Relaxed point defects in Li9Ag3As4 (I-42m)

Each is one defect in a periodic cell, named by the atoms that it adds and removes. Nearby atoms may have rearranged, and its site needn't be the most stable one. Unless it was free, the lattice is the bulk crystal's, which may come from another functional.

One interstitial H atom (Ag15As20HLi45, charge +1), loosely relaxed in r2SCAN+rVV10:
81
Lattice="9.3252 3.1084 -6.1985 -3.1084 9.3252 -6.1985 9.3252 3.1084 6.1985" pbc="T T T"
Ag 6.196 9.347 -9.271
Ag 9.327 12.454 -9.289
Li 6.136 12.343 -9.003
Li 7.821 7.851 -7.761
As 4.604 7.836 -7.675
As 1.631 10.789 -7.694
As 7.858 10.82 -7.695
Li 10.793 10.811 -7.733
Li 4.527 10.737 -7.635
Li 3.1 6.222 -6.184
Ag 6.259 6.241 -6.179
Li 9.302 6.25 -6.231
Li 0.016 9.291 -6.237
Li 3.08 9.278 -6.169
Li 6.238 9.331 -6.179
Li 9.34 9.325 -6.199
Ag 6.202 12.403 -6.16
Li 9.336 12.431 -6.174
Ag 12.431 12.396 -6.208
As 4.628 4.605 -4.686
Li 7.816 4.568 -4.66
As 10.826 4.607 -4.723
As 1.586 7.821 -4.698
Li 4.61 7.82 -4.667
As 7.881 7.853 -4.703
Li 10.863 7.886 -4.662
Li 1.66 10.845 -4.67
As 4.576 10.799 -4.685
As 10.839 10.806 -4.686
Li 14.054 10.831 -4.653
As 14.065 14.05 -4.715
H 9.685 3.456 -4.615
Li -1.617 7.786 -4.637
Li 7.856 10.812 -4.642
Li 6.281 6.264 -3.278
Li 0.001 6.199 -3.239
Li 6.225 12.418 -3.227
Li 12.438 12.416 -3.226
Ag 6.249 3.072 -3.097
Ag 3.092 6.231 -3.115
Ag 9.35 6.224 -3.094
Li 12.495 6.267 -3.093
Ag 6.231 9.303 -3.127
Ag 12.461 9.328 -3.071
Ag 9.337 12.434 -3.112
Li 3.142 3.128 -3.002
Li 3.069 9.269 -2.997
Li 9.337 9.31 -2.961
Li 15.543 9.338 -2.959
Li 4.827 4.818 -1.684
Li 1.531 1.541 -1.598
Li 4.641 10.838 -1.646
Li 10.933 10.91 -1.56
As 1.486 4.726 -1.511
As 7.719 4.739 -1.504
Li 10.92 4.706 -1.468
As 13.939 4.711 -1.5
As 4.748 7.697 -1.522
Li 7.707 7.705 -1.534
As 10.958 7.698 -1.488
As 17.162 7.718 -1.514
Li 13.983 7.771 -1.466
As 7.726 10.926 -1.528
Ag 3.243 3.231 -0.16
Li 6.163 12.352 -0.178
Li 6.221 3.144 -0.012
Li 3.139 6.223 -0.035
Li 6.214 6.204 0.012
Li 9.317 6.232 0.02
Li 12.458 6.214 0.006
Li 15.562 6.201 -0.017
Li 6.217 9.325 -0.025
Ag 9.311 9.302 0.001
As 4.696 4.699 1.52
As 10.949 4.732 1.5
Li 13.945 4.713 1.533
As 7.674 7.703 1.516
Li 10.946 7.7 1.529
Li 7.74 4.717 1.566
Ag 6.212 3.135 3.11
Ag 9.324 6.23 3.089

One interstitial H atom (Ag15As20HLi45, charge -1), loosely relaxed in r2SCAN+rVV10:
81
Lattice="9.3252 3.1084 -6.1985 -3.1084 9.3252 -6.1985 9.3252 3.1084 6.1985" pbc="T T T"
Li 6.233 12.35 -12.301
Ag 9.294 12.392 -9.359
Ag 6.23 9.497 -9.242
Li 6.27 12.403 -9.184
Li 4.325 10.841 -7.985
Li 7.771 7.905 -7.758
As 1.586 10.783 -7.752
As 4.673 7.759 -7.725
Li 10.942 10.729 -7.687
As 7.912 10.819 -7.698
Li 3.113 9.301 -6.264
Li 6.152 9.433 -6.285
Ag 6.19 12.397 -6.329
Ag 12.289 12.609 -6.318
Ag 6.275 6.108 -6.204
Li 9.298 6.244 -6.191
Li -0.035 9.328 -6.234
Li 9.342 9.314 -6.244
Li 9.347 12.52 -6.228
Li 12.832 9.974 -5.736
Li 10.976 7.944 -4.898
H 13.746 11.162 -4.944
As 4.535 4.597 -4.78
Li -1.592 7.615 -4.831
As 1.587 7.88 -4.789
As 7.804 7.867 -4.804
Li 7.89 10.81 -4.792
As 4.536 10.854 -4.812
As 10.777 4.608 -4.69
Li 4.652 7.774 -4.746
Li 1.636 10.82 -4.67
As 10.681 10.864 -4.669
Li 7.848 4.526 -4.606
As 13.943 14.191 -4.596
Li 11.033 13.869 -4.295
Li 14.643 10.272 -3.933
Li 12.865 11.98 -3.692
Ag 3.029 6.234 -3.28
Li 12.38 6.224 -3.308
Ag 6.183 9.389 -3.292
Li 6.21 12.374 -3.288
Li 0.068 6.228 -3.242
Li 6.195 6.225 -3.241
Ag 9.268 6.362 -3.153
Li 3.102 9.348 -3.055
Ag 12.312 9.28 -3.053
Ag 9.094 12.461 -3.085
Li 3.077 3.088 -2.984
Ag 6.004 3.391 -2.964
Li 9.307 9.271 -3.015
Li 15.849 8.944 -2.744
Li 10.934 11.129 -1.762
As 4.67 7.757 -1.7
Li 10.898 4.776 -1.62
As 13.873 4.768 -1.628
Li 1.38 1.467 -1.474
As 1.543 4.727 -1.513
As 7.713 4.802 -1.52
As 10.974 7.622 -1.5
Li 13.808 7.654 -1.542
Li 7.495 7.984 -1.478
Li 4.868 10.846 -1.479
As 7.657 10.849 -1.485
Li 4.319 4.979 -1.374
As 17.285 7.561 -1.429
Li 6.127 3.178 -0.095
Li 9.257 6.302 -0.093
Ag 9.434 9.311 -0.117
Li 12.352 9.354 -0.054
Ag 3.106 2.988 -0.024
Li 12.472 6.095 0.037
Li 15.488 6.196 -0.025
Li 6.177 6.271 -0.029
Li 5.622 8.984 0.445
Li 7.797 4.688 1.391
As 4.719 4.717 1.517
As 10.848 4.735 1.451
Li 10.906 7.607 1.473
As 7.747 7.733 1.547
Ag 6.286 3.107 3.097
Ag 9.309 6.223 3.154

One interstitial H atom (Ag36As48HLi108, atomic moments summing to 0.6 μB), relaxed in r2SCAN+rVV10:
193
Lattice="-9.3252 -9.3252 -6.1985 9.3252 -9.3252 -6.1985 6.2168 -6.2168 12.3969" pbc="T T T"
As 1.623 -17.027 -10.98
Li -1.354 -17.29 -10.784
H 0.096 -18.569 -10.688
Li -3.079 -15.565 -9.467
Li 3.144 -15.506 -9.44
Ag 0.033 -15.528 -9.321
Li 1.607 -17.049 -7.76
Li 4.554 -14.097 -7.776
Li -1.615 -14.047 -7.769
As 1.633 -20.274 -7.722
As -1.611 -17.024 -7.722
As 1.636 -14.063 -7.698
Li 3.109 -18.657 -6.204
Li 3.076 -15.573 -6.196
Li -3.101 -15.541 -6.213
Li 0.004 -15.542 -6.209
Li 6.2 -15.542 -6.205
Ag 6.1 -12.549 -6.224
Li -3.1 -12.44 -6.206
Ag 0.004 -12.447 -6.202
Li 3.11 -12.45 -6.2
Li -6.196 -9.353 -6.201
Li -3.111 -9.33 -6.202
Li 0.002 -9.328 -6.199
Li 3.108 -9.33 -6.187
Li 6.206 -9.3 -6.183
As 4.586 -20.278 -4.692
As 1.595 -17.057 -4.704
Li 4.587 -17.031 -4.655
As -1.613 -14.067 -4.707
Li 1.622 -14.055 -4.654
As 4.519 -14.129 -4.677
Li -4.6 -14.046 -4.67
Li 7.817 -14.034 -4.685
As 7.703 -10.958 -4.75
As -4.576 -10.815 -4.702
Li -1.619 -10.819 -4.668
As 1.626 -10.821 -4.702
Li 4.62 -10.84 -4.673
Li -4.607 -7.802 -4.703
As -1.628 -7.845 -4.714
Li 1.614 -7.839 -4.655
As 4.578 -7.85 -4.685
Li -1.606 -17.024 -4.647
Li 6.21 -18.642 -3.238
Li 6.137 -12.522 -3.235
Li 0 -12.433 -3.241
Li -0.01 -6.228 -3.237
Ag 3.1 -18.653 -3.096
Ag 6.217 -15.552 -3.101
Ag 0.007 -15.54 -3.096
Ag -3.096 -12.441 -3.107
Ag 3.104 -12.437 -3.088
Ag 9.298 -12.445 -3.1
Ag 6.229 -9.37 -3.099
Ag -6.202 -9.297 -3.128
Ag -0.004 -9.331 -3.106
Ag -3.098 -6.231 -3.102
Ag 3.098 -6.218 -3.1
Li 3.065 -15.58 -2.953
Li -3.102 -15.528 -2.967
Li -3.114 -9.313 -2.975
Li 3.11 -9.344 -2.965
Li 9.22 -9.442 -2.773
Li -4.731 -10.952 -1.574
Li 4.739 -7.704 -1.578
Li 4.704 -20.134 -1.539
Li 1.458 -17.188 -1.529
As 4.722 -17.167 -1.494
Li 7.708 -17.167 -1.532
Li 4.679 -13.983 -1.528
Li -1.481 -13.913 -1.536
As 1.475 -13.916 -1.484
As 7.69 -13.925 -1.483
Li 7.597 -11.075 -1.491
As 4.739 -10.97 -1.481
As -1.484 -10.948 -1.495
Li 1.484 -10.941 -1.535
As -4.743 -7.694 -1.496
Li -1.492 -7.719 -1.531
As 1.475 -7.706 -1.496
As -1.486 -4.733 -1.499
Li 1.493 -4.735 -1.544
As 4.725 -4.727 -1.496
Li 6.185 -21.732 -0.001
Li 3.1 -18.645 0.01
Li 6.213 -18.645 0.002
Ag 3.079 -15.572 0.01
Li 6.218 -15.553 0.002
Ag -3.099 -15.526 -0.005
Li -0.009 -15.539 0.002
Ag 9.345 -15.544 -0.006
Li 6.179 -12.489 0.031
Li -3.115 -12.43 -0.003
Li 0.001 -12.426 0.016
Li 3.105 -12.44 0.008
Li 9.34 -12.445 -0.005
Ag 9.299 -9.363 0.014
Ag -3.126 -9.336 -0.001
Li -0.003 -9.327 0.003
Ag 3.119 -9.317 -0.014
Li 6.23 -9.319 -0.012
Li -0.009 -6.218 -0.003
Li 3.118 -6.224 -0.012
Li 0.029 -3.125 0.007
Ag 3.078 -3.099 0.027
As 4.734 -20.113 1.502
Li 7.735 -20.145 1.504
As 1.46 -17.165 1.508
Li 4.728 -17.158 1.548
As 7.712 -17.163 1.483
As 4.723 -13.95 1.502
As -1.484 -13.909 1.503
Li 7.723 -13.944 1.543
As 10.955 -13.919 1.503
As 7.685 -10.981 1.491
Li -1.507 -10.941 1.547
As 1.499 -10.934 1.5
Li 4.732 -10.932 1.525
As -1.499 -7.695 1.482
Li 1.49 -7.698 1.521
As 4.757 -7.701 1.483
As 1.479 -4.758 1.503
Li 10.959 -17.153 1.55
Li -1.505 -17.14 1.552
Li 1.485 -13.938 1.551
Li 10.95 -10.949 1.555
Li 1.368 -1.373 1.606
Li 3.147 -9.284 2.924
Li 3.086 -3.09 2.921
Li 3.101 -15.553 2.967
Li -3.103 -15.533 3.014
Li 9.329 -15.548 2.967
Li 9.31 -9.349 2.965
Ag 3.1 -18.644 3.096
Ag 9.322 -18.642 3.092
Ag 6.229 -15.556 3.107
Ag -0.015 -15.526 3.123
Ag 12.441 -15.547 3.119
Ag -3.104 -12.438 3.12
Ag 3.127 -12.44 3.078
Ag 9.326 -12.441 3.105
Ag -0.006 -9.301 3.077
Ag 6.228 -9.329 3.091
Ag 3.123 -6.227 3.085
Li 6.237 -18.649 3.227
Li 0.022 -12.403 3.23
Li 6.208 -12.446 3.234
Li 12.436 -12.442 3.246
Li -0.015 -6.22 3.228
Li 1.705 -10.728 4.57
Li 1.634 -4.608 4.625
Li 1.605 -17.057 4.659
As 4.598 -17.028 4.703
Li 7.844 -17.037 4.672
As 10.805 -17.025 4.707
Li 4.592 -14.067 4.656
As 7.842 -14.059 4.706
As 14.054 -14.056 4.719
Li -1.555 -13.978 4.727
As 1.635 -14.049 4.694
Li 10.815 -14.043 4.669
As -1.624 -10.788 4.694
As 4.594 -10.795 4.693
Li 7.824 -10.831 4.668
As 10.809 -10.819 4.716
As 1.637 -7.842 4.692
Li 4.624 -7.824 4.656
As 7.84 -7.844 4.698
As 4.59 -4.588 4.694
Ag 0.132 -12.292 6.136
Ag 12.457 -12.464 6.237
Li 3.117 -12.407 6.181
Ag 6.205 -12.439 6.199
Li 9.321 -12.436 6.209
Li 0.031 -9.32 6.186
Li 3.137 -9.299 6.206
Li 6.22 -9.32 6.204
Li 9.31 -9.337 6.216
Li 3.116 -6.21 6.194
Li 3.111 -3.113 6.198
As 1.684 -10.756 7.724
As 7.823 -10.813 7.703
Li 10.824 -10.83 7.746
As 4.611 -7.819 7.701
Li 4.607 -10.809 7.755
Li 4.613 -4.612 7.75
Ag 6.211 -9.313 9.312
Li 3.107 -9.324 9.442
Li 9.315 -9.331 9.435
Li 4.659 -7.777 10.916
As 7.7 -7.703 10.917
Li 6.202 -6.234 12.358
